Relaxed point defects in RuAsTe (P21/c)

Each is one defect in a periodic cell, named by the atoms that it adds and removes. Nearby atoms may have rearranged, and its site needn't be the most stable one. Unless it was free, the lattice is the bulk crystal's, which may come from another functional.

One As vacancy (As23Ru24Te24, net moment 1 μB), relaxed in r2SCAN+rVV10:
71
Lattice="1.2732 0 11.7728 8.9206 -6.3089 -5.9021 17.8412 0 -11.8041" pbc="T T T"
Te 23.691 -5.53 -15.527
Te 22.403 -3.958 -12.594
Te 19.69 -2.354 -10.992
As 16.488 -0.922 -10.807
Ru 18.692 -6.259 -10.594
Ru 25.085 -6.285 -10.533
Ru 15.722 -3.11 -10.072
Ru 22.096 -3.103 -10.079
As 17.941 -4.057 -9.844
Te 21.098 -5.531 -9.655
Te 14.716 -5.522 -9.646
As 15.184 -2.264 -7.867
As 21.554 -2.233 -7.878
Te 18.226 -0.583 -7.942
Ru 17.393 -3.216 -7.642
Ru 14.399 -0.095 -7.15
As 16.644 -5.392 -6.906
As 23.024 -5.395 -6.921
Te 13.437 -3.953 -6.695
Te 19.804 -3.932 -6.72
Te 10.785 -2.361 -5.127
Te 17.151 -2.379 -5.114
As 7.554 -0.901 -4.911
As 13.937 -0.921 -4.923
Ru 16.137 -6.261 -4.705
Ru 22.53 -6.255 -4.701
Ru 9.763 -6.241 -4.698
Ru 6.811 -3.094 -4.173
Ru 13.171 -3.108 -4.174
Ru 19.554 -3.112 -4.183
As 15.387 -4.069 -3.97
As 21.769 -4.063 -3.968
As 9.03 -4.04 -3.99
Te 18.544 -5.53 -3.767
Te 12.148 -5.53 -3.742
Te 9.491 -0.786 -2.166
Te 15.863 -0.796 -2.179
As 12.648 -2.257 -1.964
As 19.031 -2.258 -1.975
As 6.286 -2.229 -1.972
Ru 14.865 -3.212 -1.763
Ru 21.248 -3.209 -1.756
Ru 8.524 -3.128 -1.811
Ru 18.255 -0.069 -1.256
Ru 5.516 -0.055 -1.22
Ru 11.897 -0.064 -1.222
As 14.104 -5.406 -1.026
As 20.486 -5.392 -1.02
Te 10.876 -3.938 -0.82
Te 17.268 -3.949 -0.821
Te 8.221 -2.383 0.75
Te 14.601 -2.369 0.763
As 4.999 -0.91 0.991
As 11.39 -0.913 0.986
Ru 13.594 -6.258 1.184
Ru 10.629 -3.098 1.713
As 6.458 -4.088 1.926
As 12.839 -4.064 1.919
Te 9.639 -5.526 2.114
Te 6.95 -0.792 3.716
Te 13.321 -0.789 3.719
As 10.103 -2.254 3.921
Ru 5.94 -3.21 4.137
Ru 12.321 -3.213 4.13
Ru 9.353 -0.059 4.659
Ru 2.973 -0.048 4.674
As 11.556 -5.408 4.871
Te 8.339 -3.95 5.074
Te 5.677 -2.37 6.664
As 2.464 -0.92 6.875
Te 4.395 -0.791 9.61
